Relaxed point defects in Bi2ZrO5 (Pnma)

Each is one defect in a periodic cell, named by the atoms that it adds and removes. Nearby atoms may have rearranged, and its site needn't be the most stable one. Unless it was free, the lattice is the bulk crystal's, which may come from another functional.

Pb in place of one Bi atom (Bi63O160PbZr32, atomic moments summing to 0.9 μB), relaxed in r2SCAN:
256
Lattice="-9.9429 0 12.5591 9.9429 0 12.5591 -9.9429 13.6921 0" pbc="T T T"
O -6.811 8.551 0.856
O 0.81 0.176 2.262
O -1.852 1.705 2.288
O -4.896 5.136 2.609
Zr -9.933 11.978 2.764
Bi -3.242 3.416 3.028
Bi -3.245 6.849 3.033
Bi -6.69 6.851 3.248
Bi -6.699 10.289 3.239
Zr -0.028 1.682 3.536
O -5.031 8.553 3.672
O -8.082 11.97 4.007
O -0.851 3.627 4.101
O -10.794 10.469 4.11
O -10.835 13.474 4.131
O 2.063 1.712 4.182
O -7.882 8.55 4.186
O -2.909 8.561 5.246
O -2.918 1.711 5.251
O -5.817 3.633 5.322
O -5.814 6.644 5.32
O -5.81 10.475 5.326
O -5.819 13.488 5.309
O -3.117 5.137 5.429
O -0.068 1.705 5.753
O -10.012 8.56 5.753
Zr -4.993 1.714 5.897
Zr -4.989 8.562 5.892
Bi -1.721 3.428 6.166
Bi -1.72 6.843 6.171
Bi -11.668 10.273 6.177
Bi -11.674 13.689 6.191
Bi 1.729 0.003 6.389
Bi 1.729 3.416 6.384
Bi -8.215 6.857 6.382
Bi -8.212 10.267 6.389
Zr -4.947 5.141 6.667
Zr -4.946 11.983 6.664
O 0.074 5.13 6.808
O -9.872 11.98 6.815
O -6.823 1.716 7.136
O 3.122 1.709 7.132
O -6.818 8.56 7.135
O -4.125 3.222 7.245
O -4.118 7.057 7.239
O -4.115 10.067 7.244
O -4.131 0.208 7.251
O -7.025 5.14 7.313
O -7.023 11.983 7.317
O -2.053 5.135 8.382
O -11.999 11.98 8.392
O 0.848 0.206 8.46
O 0.85 3.215 8.457
O 0.847 7.049 8.454
O -9.096 7.061 8.453
O -9.092 10.066 8.461
O -1.855 1.712 8.577
O -11.794 8.562 8.568
O -1.849 8.561 8.568
O -4.894 5.146 8.885
O -14.845 11.983 8.893
O -4.894 11.985 8.889
Zr -9.92 5.143 9.024
Zr 0.025 5.133 9.03
Zr -9.919 11.981 9.037
Bi -3.251 0.008 9.325
Bi 6.699 0.007 9.315
Bi -3.246 3.421 9.315
Bi -3.244 6.854 9.316
Bi -13.188 10.264 9.319
Bi -3.243 10.264 9.314
Bi -6.687 3.44 9.525
Bi 3.248 3.427 9.529
Bi -6.693 6.847 9.522
Bi -6.692 10.279 9.529
Bi -6.692 13.688 9.529
Bi -16.628 13.69 9.553
Zr -0.02 1.712 9.81
Zr -9.962 8.561 9.807
Zr -0.017 8.556 9.806
O -5.042 1.715 9.947
O 4.903 1.71 9.95
O -5.043 8.562 9.944
O -8.088 5.142 10.263
O 1.854 5.132 10.271
O -8.089 11.984 10.275
O -7.882 1.747 10.442
O -0.843 3.63 10.379
O -10.806 3.651 10.357
O -10.787 6.644 10.378
O -0.843 6.639 10.377
O -10.785 10.476 10.383
O -0.842 10.477 10.383
O -10.785 13.489 10.384
O 2.059 1.711 10.456
O -7.884 8.561 10.455
O 2.059 8.552 10.45
O -2.906 1.712 11.526
O 7.027 1.709 11.528
O -2.92 8.542 11.514
O -12.854 8.561 11.525
O -5.794 3.642 11.582
O 4.127 3.628 11.597
O -5.813 6.643 11.592
O 4.125 6.64 11.597
O -15.74 10.468 11.58
O -5.811 10.476 11.596
O -15.703 13.482 11.595
O -5.815 13.486 11.599
O -3.112 5.141 11.699
O -13.044 11.976 11.71
O -3.106 11.994 11.717
O -0.065 1.714 12.03
O -10.053 1.775 12
O -10.01 8.558 12.027
O -0.078 8.551 12.024
Zr -4.985 1.717 12.189
Zr 4.953 1.71 12.173
Zr -14.932 8.555 12.17
Zr -4.988 8.559 12.169
Bi -11.654 3.446 12.433
Bi -1.721 6.855 12.447
Bi -1.721 0 12.458
Bi 8.236 0.013 12.454
Bi -1.72 3.434 12.451
Bi -11.664 6.846 12.451
Bi -11.661 10.279 12.455
Bi -1.706 10.288 12.455
Pb -18.176 13.686 12.61
Bi 1.728 -0.001 12.67
Bi -8.193 3.373 12.685
Bi 1.729 3.42 12.669
Bi -8.216 6.828 12.666
Bi 1.728 6.861 12.668
Bi -8.212 10.256 12.671
Bi 1.742 10.286 12.679
Zr -4.941 5.138 12.94
Zr 4.995 5.137 12.945
Zr -14.89 11.975 12.955
Zr -4.945 11.983 12.951
O -9.869 5.126 13.092
O 0.081 5.134 13.092
O 0.025 11.9 13.107
O -9.867 11.978 13.093
O 3.123 1.708 13.413
O -6.822 8.55 13.408
O -4.112 0.202 13.534
O 5.82 0.206 13.524
O -6.738 1.805 13.466
O -4.089 3.231 13.513
O 5.816 3.22 13.52
O -14.064 7.053 13.522
O -4.122 7.055 13.521
O -14.061 10.061 13.525
O -4.128 10.063 13.524
O -7.019 5.132 13.59
O 2.919 5.138 13.593
O -16.917 11.87 13.644
O -7.023 11.98 13.595
O 0.85 0.206 14.739
O -9.093 3.203 14.745
O 0.853 3.219 14.739
O -11.997 5.132 14.662
O -2.048 5.137 14.666
O -9.094 7.045 14.735
O 0.85 7.055 14.738
O -9.092 10.06 14.739
O -11.992 11.98 14.669
O -2.071 11.981 14.675
O -1.843 1.714 14.849
O -11.789 8.553 14.846
O -1.846 8.56 14.849
O 0.875 10.058 14.762
O -4.893 5.133 15.164
O -14.822 11.985 15.192
O -4.902 11.979 15.172
Zr -9.918 5.124 15.312
Zr 0.029 5.136 15.313
Zr -9.916 11.979 15.314
Bi -3.252 0 15.6
Bi 6.695 0.003 15.599
Bi -3.236 3.42 15.589
Bi -3.244 6.849 15.589
Bi -13.188 10.264 15.594
Bi -3.25 10.26 15.593
Bi -6.724 -0.001 15.785
Bi -6.688 3.415 15.794
Bi 3.251 3.431 15.809
Bi -6.696 6.831 15.804
Bi -6.693 10.273 15.808
Bi -6.694 13.689 15.811
Zr -0.017 1.712 16.087
Zr -9.96 8.552 16.085
Zr -0.015 8.558 16.093
O -5.044 1.709 16.223
O 4.896 1.717 16.237
O -5.044 8.553 16.233
O -8.092 5.134 16.551
O 1.856 5.139 16.553
O -8.085 11.979 16.553
O 2.059 1.713 16.737
O -0.841 3.631 16.662
O -10.786 6.638 16.661
O -0.842 6.64 16.662
O -7.884 8.553 16.733
O -10.782 10.473 16.663
O -10.778 13.486 16.665
O -2.913 1.712 17.802
O -2.916 8.559 17.806
O -5.813 3.623 17.88
O -5.817 6.637 17.876
O -5.817 10.473 17.879
O -5.817 13.488 17.882
O -3.118 5.135 17.983
O -13.056 11.981 17.987
O -3.125 11.981 18
O -0.07 1.715 18.309
O -10.01 8.556 18.307
Zr -4.993 1.707 18.447
Zr -4.993 8.555 18.453
Bi -1.722 3.429 18.73
Bi -1.722 6.842 18.73
Bi -11.661 10.274 18.733
Bi -11.662 13.69 18.732
Bi 1.726 3.424 18.943
Bi -8.218 6.846 18.943
Bi -8.219 10.265 18.945
Bi 1.729 0.007 18.955
Zr -4.948 5.132 19.224
Zr -4.951 11.982 19.231
O 0.074 5.142 19.364
O -9.867 11.983 19.373
O -6.825 8.554 19.689
O -4.122 0.206 19.799
O -4.12 3.217 19.799
O -4.126 7.051 19.799
O -4.129 10.063 19.807
O -7.025 5.132 19.873
O -7.027 11.98 19.876
O -2.058 5.141 20.93
O -11.994 11.983 20.947
O 0.85 0.208 21.023
O 0.841 3.226 21.008
O -9.1 10.058 21.01
O -1.85 1.713 21.122
O -4.897 5.134 21.446
Zr -9.914 11.981 21.592
Bi -3.246 3.423 21.866
Bi -3.248 6.852 21.871
Bi -6.693 6.84 22.085
Bi -6.69 10.267 22.078
Zr -0.024 1.726 22.356
O -5.036 8.543 22.504
O -8.079 11.953 22.812
O -10.78 13.493 22.943
O -3.127 5.153 24.255

Zn in place of one Bi atom (Bi31O80ZnZr16, charge -1), loosely relaxed in r2SCAN:
128
Lattice="0 0 -12.5591 9.9429 6.846 -6.2795 9.9429 -6.846 -6.2795" pbc="T T T"
Bi 16.644 0.045 -22.113
O 14.848 1.701 -21.441
O 18.984 -0.197 -20.965
O 16.961 1.717 -19.858
O 14.035 -3.248 -19.805
O 14.065 -0.223 -19.809
O 14.043 3.629 -19.818
O 16.744 -1.725 -19.671
Zr 14.865 1.709 -19.214
Bi 18.109 0.007 -18.919
Bi 11.649 -3.573 -18.751
Bi 11.673 3.657 -18.799
Bi 11.685 0.041 -18.736
Zr 14.892 -1.725 -18.438
O 10.177 5.406 -18.356
O 9.967 -1.657 -18.311
O 13.064 1.734 -18.003
O 15.739 0.19 -17.861
O 12.851 -1.717 -17.803
O 7.936 5.155 -16.763
O 10.77 -3.624 -16.659
O 7.876 -1.708 -16.729
O 10.795 0.233 -16.668
O 10.736 3.309 -16.708
O 8.094 1.734 -16.573
O 8.086 -5.105 -16.522
O 14.969 -1.722 -16.207
Zr 9.959 -1.695 -16.116
Zr 9.972 5.188 -16.049
Bi 6.703 -3.39 -15.773
Bi 6.656 0.04 -15.828
Bi 16.654 -0.041 -15.762
Bi 6.703 3.456 -15.807
Bi 13.171 -3.374 -15.595
Bi 13.2 0.025 -15.629
Bi 13.191 3.449 -15.62
Zr 9.912 -5.128 -15.257
Zr 9.917 1.743 -15.344
O 4.909 1.739 -15.206
O 14.84 1.741 -15.196
O 11.811 -1.697 -14.869
O 9.107 -0.182 -14.76
O 19.015 -0.231 -14.765
O 11.802 5.134 -14.818
O 9.096 -3.183 -14.719
O 11.991 1.75 -14.702
O 9.097 3.656 -14.722
O 12.008 -5.078 -14.614
O 4.307 -0.244 -13.604
O 14.1 -0.195 -13.56
O 7.012 1.717 -13.602
O 16.971 1.737 -13.613
O 14.078 -3.206 -13.533
O 14.067 3.631 -13.531
O 6.842 -1.722 -13.412
O 16.789 -1.745 -13.418
O 9.876 -5.13 -13.058
O 9.867 1.724 -13.117
Zr 4.927 1.69 -12.965
Zr 14.919 1.714 -12.957
Bi 8.228 0.011 -12.697
Bi 18.35 -0.042 -12.668
Bi 8.213 3.432 -12.674
Bi 8.213 -3.399 -12.646
Bi 11.669 -3.442 -12.467
Bi 11.671 -0.013 -12.465
Bi 11.671 3.407 -12.484
Zr 4.984 -1.7 -12.176
Zr 14.966 -1.695 -12.198
O 10.015 -1.712 -12.042
Zn 1.712 0.041 -11.979
O 10.008 5.118 -12.022
O 3.013 1.57 -11.844
O 13.063 1.707 -11.728
O 5.801 -3.627 -11.598
O 12.876 -1.691 -11.551
O 2.929 -1.621 -11.594
O 5.818 0.205 -11.586
O 15.726 0.224 -11.597
O 5.752 3.19 -11.584
O 7.884 -1.735 -10.468
O 10.765 -3.655 -10.405
O 10.786 0.189 -10.404
O 10.785 3.184 -10.403
O 7.875 5.109 -10.449
O 8.078 -5.164 -10.255
O 8.086 1.686 -10.274
O 0.822 0.254 -10.217
O 15.011 -1.721 -9.973
O 5.02 -1.697 -9.938
Zr 9.968 -1.736 -9.82
Zr 9.96 5.087 -9.819
Bi 6.692 -3.48 -9.521
Bi 6.701 -0.039 -9.533
Bi 6.673 3.371 -9.53
Bi 13.195 3.355 -9.354
Bi 13.198 -3.468 -9.345
Bi 13.188 -0.061 -9.322
Bi 3.242 0.022 -9.293
Zr 9.941 -5.159 -9.018
Zr 9.922 1.682 -9.042
O 4.902 1.696 -8.884
O 11.792 -1.723 -8.611
O 11.785 5.051 -8.567
O 9.089 -0.251 -8.482
O 9.111 3.605 -8.466
O 12.003 -5.106 -8.408
O 9.115 -3.251 -8.448
O 12.001 1.686 -8.414
O 7.026 1.761 -7.32
O 4.12 -0.206 -7.238
O 6.826 -1.758 -7.125
O 9.849 1.646 -6.854
O 9.942 -5.208 -6.805
Zr 4.946 1.716 -6.673
Bi 8.196 -3.449 -6.38
Bi 8.275 -0.049 -6.396
Bi 8.195 3.366 -6.394
Bi 1.713 -0.01 -6.142
Zr 4.987 -1.714 -5.891
O 3.123 1.725 -5.433
O 5.819 -3.627 -5.304
O 5.807 0.215 -5.338
O 5.856 3.223 -5.333
O 2.912 -1.727 -5.247
O 0.843 0.174 -4.081
O 5.04 -1.692 -3.685
Bi 3.209 -0.082 -2.94

Zn in place of one Bi atom (Bi31O80ZnZr16, charge +1), loosely relaxed in r2SCAN:
128
Lattice="0 0 -12.5591 9.9429 6.846 -6.2795 9.9429 -6.846 -6.2795" pbc="T T T"
Bi 16.656 0.091 -22.07
O 14.838 1.74 -21.43
O 18.97 -0.167 -21
O 16.96 1.732 -19.871
O 14.058 -3.165 -19.829
O 14.062 -0.181 -19.789
O 14.042 3.671 -19.813
O 16.754 -1.683 -19.689
Zr 14.868 1.743 -19.198
Bi 18.119 0.066 -18.931
Bi 11.656 3.805 -18.863
Bi 11.676 -3.295 -18.74
Bi 11.688 0.219 -18.687
Zr 14.928 -1.683 -18.451
O 9.99 5.21 -18.359
O 9.996 -1.605 -18.28
O 15.768 0.213 -17.875
O 13.106 1.779 -17.947
O 12.859 -1.711 -17.796
O 7.871 5.207 -16.78
O 10.754 -3.594 -16.679
O 7.857 -1.703 -16.745
O 10.787 3.308 -16.67
O 10.8 0.273 -16.627
O 8.101 1.745 -16.599
O 8.019 -5.08 -16.478
O 14.975 -1.699 -16.222
Zr 9.957 -1.672 -16.091
Zr 9.959 5.193 -16.091
Bi 16.61 -0.059 -15.787
Bi 6.692 0.075 -15.842
Bi 6.739 3.462 -15.796
Bi 6.713 -3.355 -15.693
Bi 13.179 -3.428 -15.62
Bi 13.185 -0.019 -15.589
Bi 13.125 3.396 -15.631
Zr 9.913 -5.109 -15.292
Zr 9.927 1.768 -15.325
O 14.815 1.717 -15.18
O 4.873 1.772 -15.183
O 11.783 -1.707 -14.855
O 9.069 -0.153 -14.762
O 18.942 -0.235 -14.796
O 9.06 3.682 -14.757
O 11.774 5.171 -14.848
O 11.995 -5.107 -14.669
O 9.063 -3.168 -14.737
O 11.994 1.746 -14.66
O 4.289 -0.203 -13.59
O 7.02 1.728 -13.631
O 16.945 1.725 -13.589
O 14.113 -3.215 -13.547
O 14.088 -0.222 -13.533
O 14.067 3.607 -13.507
O 6.835 -1.691 -13.403
O 16.832 -1.702 -13.373
O 9.88 -5.105 -13.087
O 9.874 1.752 -13.112
Zr 4.928 1.742 -12.945
Zr 14.889 1.691 -12.943
Bi 18.248 -0.22 -12.68
Bi 8.205 0.079 -12.691
Bi 8.212 3.504 -12.673
Bi 8.229 -3.341 -12.628
Bi 11.667 -3.516 -12.49
Bi 11.657 3.338 -12.465
Bi 11.649 -0.085 -12.438
Zr 4.989 -1.672 -12.196
Zr 14.927 -1.74 -12.175
O 10.016 -1.733 -12.023
Zn 1.853 0.247 -11.958
O 10.005 5.069 -12.027
O 3.134 1.79 -11.762
O 13.07 1.682 -11.686
O 5.808 -3.606 -11.607
O 2.874 -1.482 -11.65
O 5.84 0.227 -11.59
O 15.719 0.164 -11.565
O 5.807 3.23 -11.605
O 12.864 -1.743 -11.531
O 7.87 5.09 -10.461
O 10.732 -3.709 -10.44
O 7.9 -1.786 -10.422
O 10.791 0.158 -10.378
O 0.727 0.274 -10.353
O 10.779 3.156 -10.388
O 8.034 -5.151 -10.321
O 8.081 1.675 -10.266
O 5.01 -1.699 -9.974
O 14.882 -1.853 -9.914
Zr 9.973 -1.777 -9.793
Zr 9.939 5.068 -9.823
Bi 6.612 -3.466 -9.53
Bi 6.707 -0.036 -9.541
Bi 6.681 3.362 -9.533
Bi 13.203 3.323 -9.362
Bi 13.296 -3.355 -9.346
Bi 3.271 -0.023 -9.303
Bi 13.177 -0.018 -9.296
Zr 9.828 -5.197 -9.217
Zr 9.915 1.668 -9.044
O 4.902 1.684 -8.903
O 11.809 -1.723 -8.601
O 11.784 5.049 -8.558
O 9.098 -0.28 -8.475
O 9.111 3.582 -8.45
O 9.189 -3.372 -8.362
O 11.991 1.68 -8.38
O 11.811 -5.189 -8.204
O 4.149 -0.249 -7.27
O 7.029 1.704 -7.347
O 10.773 -5.588 -7.161
O 6.854 -1.842 -7.114
O 9.849 1.625 -6.827
Zr 4.959 1.697 -6.682
Bi 8.285 -0.115 -6.404
Bi 8.069 -3.473 -6.327
Bi 8.233 3.254 -6.349
Bi 1.714 -0.072 -6.19
Zr 4.951 -1.727 -5.878
O 3.115 1.676 -5.496
O 5.856 -3.607 -5.278
O 5.802 0.185 -5.349
O 5.854 3.206 -5.338
O 2.906 -1.715 -5.235
O 0.813 0.153 -4.134
O 4.959 -1.655 -3.639
Bi 3.273 -0.157 -2.954

Ag in place of one Bi atom (AgBi31O80Zr16, charge -2), loosely relaxed in r2SCAN:
128
Lattice="0 0 -12.5591 9.9429 6.846 -6.2795 9.9429 -6.846 -6.2795" pbc="T T T"
Bi 16.623 0.042 -22.067
O 14.84 1.67 -21.438
O 19 -0.203 -20.984
O 16.969 1.687 -19.862
O 14.073 -3.262 -19.795
O 14.072 -0.255 -19.816
O 14.072 3.598 -19.817
O 16.764 -1.697 -19.675
Zr 14.882 1.667 -19.217
Bi 18.182 0.014 -18.905
Bi 11.663 -0.055 -18.758
Bi 11.672 -3.602 -18.652
Bi 11.679 3.499 -18.709
Zr 14.929 -1.73 -18.442
O 10.02 -1.713 -18.297
O 9.968 5.095 -18.332
O 13.071 1.659 -17.989
O 12.86 -1.734 -17.804
O 15.733 0.172 -17.844
O 7.883 -1.703 -16.728
O 10.78 0.237 -16.689
O 7.88 5.141 -16.726
O 10.755 -3.62 -16.623
O 8.099 1.729 -16.552
O 10.797 3.256 -16.631
O 8.077 -5.108 -16.53
O 14.989 -1.77 -16.215
Zr 9.962 -1.682 -16.088
Zr 9.963 5.176 -16.093
Bi 6.701 -3.387 -15.806
Bi 6.674 0.043 -15.79
Bi 6.7 3.451 -15.826
Bi 16.666 -0.115 -15.728
Bi 13.201 0.198 -15.664
Bi 13.22 -3.221 -15.555
Bi 13.189 3.674 -15.57
Zr 9.891 -5.134 -15.284
Zr 9.923 1.733 -15.312
O 4.897 1.674 -15.162
O 14.864 1.744 -15.173
O 11.778 -1.612 -14.841
O 11.767 5.225 -14.836
O 11.99 -5.124 -14.68
O 9.068 -3.186 -14.726
O 9.109 -0.185 -14.729
O 19.023 -0.232 -14.722
O 11.982 1.702 -14.652
O 9.086 3.646 -14.737
O 7.011 1.682 -13.574
O 16.978 1.721 -13.581
O 14.102 -3.187 -13.511
O 4.153 -0.242 -13.499
O 14.074 -0.176 -13.541
O 14.099 3.659 -13.486
O 6.826 -1.707 -13.393
O 16.789 -1.66 -13.4
O 9.877 -5.109 -13.089
O 9.866 1.733 -13.09
Zr 4.958 1.677 -12.929
Zr 14.918 1.729 -12.946
Bi 8.209 -3.401 -12.67
Ag 1.675 -0.045 -12.68
Bi 8.217 3.457 -12.674
Bi 8.228 0.014 -12.635
Bi 18.33 0.024 -12.622
Bi 11.703 -0.037 -12.515
Bi 11.661 3.377 -12.45
Bi 11.656 -3.468 -12.438
Zr 4.978 -1.745 -12.163
Zr 14.963 -1.68 -12.174
O 10.009 -1.734 -12.039
O 10.012 5.099 -12.043
O 13.061 1.697 -11.714
O 5.821 -3.671 -11.613
O 5.787 0.171 -11.555
O 15.72 0.241 -11.569
O 5.852 3.201 -11.616
O 12.872 -1.702 -11.538
O 3.227 1.782 -11.541
O 2.984 -1.876 -11.429
O 7.877 -1.714 -10.463
O 7.896 5.121 -10.455
O 10.783 -3.651 -10.396
O 10.779 0.185 -10.397
O 10.79 3.187 -10.399
O 8.094 -5.217 -10.263
O 0.801 0.243 -10.32
O 8.088 1.647 -10.277
O 5.07 -1.778 -9.926
O 14.992 -1.706 -9.949
Zr 9.95 -1.718 -9.819
Zr 9.978 5.119 -9.837
Bi 3.057 0.285 -9.718
Bi 6.686 -3.546 -9.545
Bi 6.626 -0.12 -9.465
Bi 6.697 3.285 -9.547
Bi 13.201 -3.459 -9.288
Bi 13.176 -0.053 -9.343
Bi 13.194 3.363 -9.321
Zr 9.93 -5.167 -9.045
Zr 9.913 1.673 -9.037
O 4.881 1.743 -8.927
O 11.797 -1.731 -8.592
O 11.786 5.046 -8.578
O 9.087 -3.227 -8.497
O 9.103 -0.242 -8.45
O 9.102 3.608 -8.485
O 11.997 -5.108 -8.361
O 11.998 1.686 -8.409
O 7.012 1.703 -7.345
O 6.811 -1.677 -7.15
O 4.114 -0.181 -7.18
O 9.85 -5.101 -6.85
O 9.846 1.688 -6.839
Zr 4.946 1.699 -6.701
Bi 8.217 -3.381 -6.428
Bi 8.226 0.043 -6.371
Bi 8.241 3.473 -6.411
Bi 1.86 -0.045 -6.297
Zr 4.995 -1.666 -5.885
O 3.116 1.715 -5.45
O 5.832 -3.602 -5.301
O 5.858 0.248 -5.307
O 5.824 3.234 -5.324
O 2.912 -1.725 -5.239
O 0.853 0.174 -4.077
O 5.038 -1.662 -3.67
Bi 3.2 -0.067 -2.96

Ag in place of one Bi atom (AgBi31O80Zr16), loosely relaxed in r2SCAN:
128
Lattice="0 0 -12.5591 9.9429 6.846 -6.2795 9.9429 -6.846 -6.2795" pbc="T T T"
Bi 16.638 0.009 -22.115
O 14.87 1.677 -21.468
O 19.01 -0.195 -20.931
O 16.969 1.694 -19.873
O 14.073 -3.235 -19.807
O 14.067 -0.229 -19.806
O 14.017 3.583 -19.833
O 16.784 -1.728 -19.643
Zr 14.894 1.683 -19.263
Bi 18.133 -0.024 -18.881
Bi 11.642 -0.073 -18.779
Bi 11.715 -3.62 -18.677
Bi 11.778 3.432 -18.728
Zr 14.915 -1.739 -18.443
O 9.974 -1.69 -18.341
O 13.009 1.752 -18.043
O 15.718 0.189 -17.855
O 12.838 -1.762 -17.809
O 10.266 6.134 -17.643
O 7.867 -1.706 -16.757
O 10.766 0.209 -16.702
O 10.679 3.306 -16.707
O 7.943 5.075 -16.715
O 8.133 -5.201 -16.596
O 10.74 -3.631 -16.638
O 8.083 1.728 -16.574
O 14.959 -1.778 -16.229
Zr 9.946 -1.699 -16.114
Bi 6.661 -3.387 -15.839
Bi 6.662 0.036 -15.83
Bi 16.621 -0.021 -15.775
Bi 6.689 3.442 -15.794
Zr 9.951 5.096 -15.8
Bi 13.184 -3.424 -15.608
Bi 13.153 -0.003 -15.605
Bi 13.221 3.472 -15.606
Zr 9.911 1.694 -15.334
Zr 9.849 -5.079 -15.249
O 4.895 1.709 -15.182
O 14.852 1.745 -15.18
O 11.759 -1.649 -14.863
O 11.932 -5.237 -14.759
O 9.07 -0.208 -14.777
O 11.814 5.135 -14.767
O 9.055 -3.201 -14.735
O 19.042 -0.23 -14.744
O 11.966 1.703 -14.711
O 9.1 3.582 -14.644
O 14.084 -0.202 -13.555
O 7.019 1.69 -13.579
O 16.973 1.713 -13.594
O 14.053 -3.225 -13.496
O 6.805 -1.758 -13.451
O 16.718 -1.801 -13.461
O 4.213 -0.239 -13.548
O 14.065 3.634 -13.52
O 9.862 -5.097 -13.075
O 9.873 1.639 -13.086
Zr 14.892 1.721 -12.956
Zr 4.96 1.692 -12.925
Ag 1.931 0.008 -12.798
Bi 8.176 -3.434 -12.653
Bi 8.217 -0.04 -12.696
Bi 18.226 0.12 -12.667
Bi 8.162 3.371 -12.573
Bi 11.648 0.024 -12.465
Bi 11.65 3.433 -12.474
Bi 11.657 -3.397 -12.445
Zr 4.988 -1.741 -12.164
Zr 14.943 -1.713 -12.204
O 10.021 -1.706 -12.036
O 10.008 5.147 -12.022
O 13.064 1.722 -11.729
O 5.822 -3.66 -11.62
O 5.8 0.169 -11.571
O 15.77 0.207 -11.617
O 3.276 1.854 -11.55
O 5.879 3.212 -11.616
O 3.024 -1.917 -11.453
O 12.862 -1.709 -11.524
O 7.877 -1.71 -10.487
O 10.788 -3.636 -10.397
O 10.796 0.206 -10.382
O 10.791 3.202 -10.401
O 7.874 5.123 -10.446
O 8.087 -5.195 -10.263
O 0.887 0.163 -10.296
O 8.099 1.697 -10.282
O 15.002 -1.719 -9.974
O 5.085 -1.765 -9.91
Zr 9.967 -1.716 -9.821
Zr 9.971 5.126 -9.814
Bi 6.691 -3.457 -9.518
Bi 6.736 -0.04 -9.524
Bi 6.69 3.413 -9.491
Bi 3.27 0.029 -9.435
Bi 13.166 3.378 -9.374
Bi 13.2 -3.445 -9.305
Bi 13.182 -0.039 -9.332
Zr 9.922 -5.155 -9.047
Zr 9.913 1.704 -9.03
O 4.854 1.731 -8.885
O 11.789 -1.7 -8.582
O 11.807 5.075 -8.617
O 9.086 -3.208 -8.502
O 9.059 -0.234 -8.491
O 9.108 3.622 -8.465
O 11.999 -5.108 -8.365
O 11.999 1.71 -8.392
O 4.104 -0.193 -7.274
O 7.03 1.788 -7.306
O 6.797 -1.702 -7.179
O 9.798 -5.111 -6.853
O 9.846 1.62 -6.849
Zr 4.915 1.706 -6.67
Bi 8.252 -3.355 -6.426
Bi 8.246 0.014 -6.389
Bi 8.144 3.421 -6.388
Bi 1.742 0.008 -6.204
Zr 4.986 -1.702 -5.932
O 3.121 1.716 -5.442
O 5.806 -3.622 -5.336
O 2.912 -1.714 -5.266
O 5.791 0.22 -5.336
O 5.89 3.218 -5.326
O 0.871 0.202 -4.085
O 5.049 -1.717 -3.687
Bi 3.231 -0.045 -3.012

Sn in place of one Bi atom (Bi31O80SnZr16, charge +1), loosely relaxed in r2SCAN:
128
Lattice="0 0 -12.5591 9.9429 6.846 -6.2795 9.9429 -6.846 -6.2795" pbc="T T T"
Bi 16.645 0.076 -22.107
O 14.841 1.722 -21.432
O 19.026 -0.167 -20.978
O 16.968 1.725 -19.863
O 14.016 -3.244 -19.807
O 14.059 -0.202 -19.777
O 14.022 3.649 -19.787
O 16.746 -1.703 -19.686
Zr 14.887 1.723 -19.211
Bi 18.12 0.046 -18.929
Bi 11.631 -3.316 -18.8
Bi 11.677 3.598 -18.795
Bi 11.676 0.132 -18.713
Zr 14.91 -1.72 -18.449
O 10.149 5.409 -18.379
O 10.003 -1.639 -18.311
O 13.057 1.792 -17.986
O 15.755 0.2 -17.874
O 12.84 -1.733 -17.814
O 7.937 5.186 -16.772
O 10.775 -3.593 -16.668
O 7.892 -1.717 -16.75
O 10.792 0.254 -16.651
O 10.729 3.321 -16.718
O 8.092 1.742 -16.573
O 8.088 -5.092 -16.521
O 14.966 -1.718 -16.234
Zr 9.965 -1.679 -16.096
Zr 9.959 5.176 -16.023
Bi 16.655 -0.072 -15.802
Bi 6.683 0.08 -15.834
Bi 6.696 3.491 -15.808
Bi 6.709 -3.358 -15.744
Bi 13.157 -3.38 -15.594
Bi 13.199 0.023 -15.595
Bi 13.2 3.436 -15.586
Zr 9.909 -5.073 -15.259
Zr 9.916 1.75 -15.333
O 4.942 1.762 -15.226
O 14.818 1.751 -15.174
O 11.81 -1.691 -14.856
O 9.092 -0.167 -14.756
O 18.965 -0.247 -14.796
O 11.788 5.162 -14.824
O 9.094 -3.162 -14.715
O 11.99 1.76 -14.687
O 9.097 3.675 -14.727
O 11.994 -5.081 -14.627
O 4.289 -0.215 -13.626
O 7.019 1.711 -13.621
O 16.982 1.723 -13.613
O 14.067 -3.218 -13.528
O 14.084 -0.201 -13.546
O 14.069 3.63 -13.516
O 16.758 -1.762 -13.437
O 6.825 -1.707 -13.404
O 9.87 -5.094 -13.059
O 9.857 1.741 -13.109
Zr 4.952 1.704 -13
Zr 14.899 1.707 -12.943
Bi 18.156 -0.094 -12.7
Bi 8.227 0.053 -12.687
Bi 8.219 3.477 -12.672
Bi 8.227 -3.371 -12.627
Bi 11.664 -3.495 -12.458
Bi 11.663 3.361 -12.456
Bi 11.664 -0.065 -12.429
Zr 5.005 -1.674 -12.21
Zr 14.93 -1.717 -12.185
Sn 1.582 0.15 -12.163
O 10.021 -1.726 -12.012
O 10.006 5.079 -12.026
O 2.988 1.592 -11.866
O 2.847 -1.443 -11.693
O 13.088 1.699 -11.697
O 5.811 -3.621 -11.602
O 5.834 0.218 -11.599
O 15.758 0.207 -11.614
O 5.755 3.187 -11.604
O 12.87 -1.703 -11.525
O 7.864 5.093 -10.473
O 10.777 -3.681 -10.391
O 7.907 -1.776 -10.423
O 10.811 0.158 -10.361
O 10.796 3.167 -10.378
O 8.084 -5.154 -10.279
O 0.838 0.276 -10.276
O 8.087 1.656 -10.271
O 4.985 -1.69 -9.993
O 15.004 -1.715 -9.966
Zr 9.977 -1.771 -9.783
Zr 9.947 5.08 -9.813
Bi 6.695 -3.519 -9.537
Bi 6.71 -0.056 -9.544
Bi 6.663 3.345 -9.546
Bi 13.201 -3.499 -9.356
Bi 13.186 -0.082 -9.288
Bi 3.283 0.009 -9.278
Bi 13.195 3.345 -9.339
Zr 9.962 -5.212 -9.031
Zr 9.924 1.673 -9.034
O 4.912 1.689 -8.881
O 11.774 5.111 -8.55
O 11.796 -1.758 -8.549
O 9.101 -0.26 -8.457
O 9.101 3.588 -8.465
O 12.031 -5.17 -8.439
O 9.199 -3.337 -8.367
O 12.001 1.688 -8.373
O 7.036 1.739 -7.318
O 4.141 -0.227 -7.241
O 6.864 -1.792 -7.095
O 10.125 -5.471 -6.756
O 9.873 1.664 -6.823
Zr 4.945 1.708 -6.668
Bi 8.27 -0.067 -6.391
Bi 8.188 3.334 -6.396
Bi 8.126 -3.453 -6.325
Bi 1.709 -0.065 -6.173
Zr 4.983 -1.724 -5.873
O 3.122 1.689 -5.444
O 5.874 -3.636 -5.319
O 5.81 0.201 -5.34
O 5.855 3.222 -5.334
O 2.911 -1.726 -5.244
O 0.829 0.155 -4.112
O 5.044 -1.733 -3.688
Bi 3.236 -0.102 -3.012
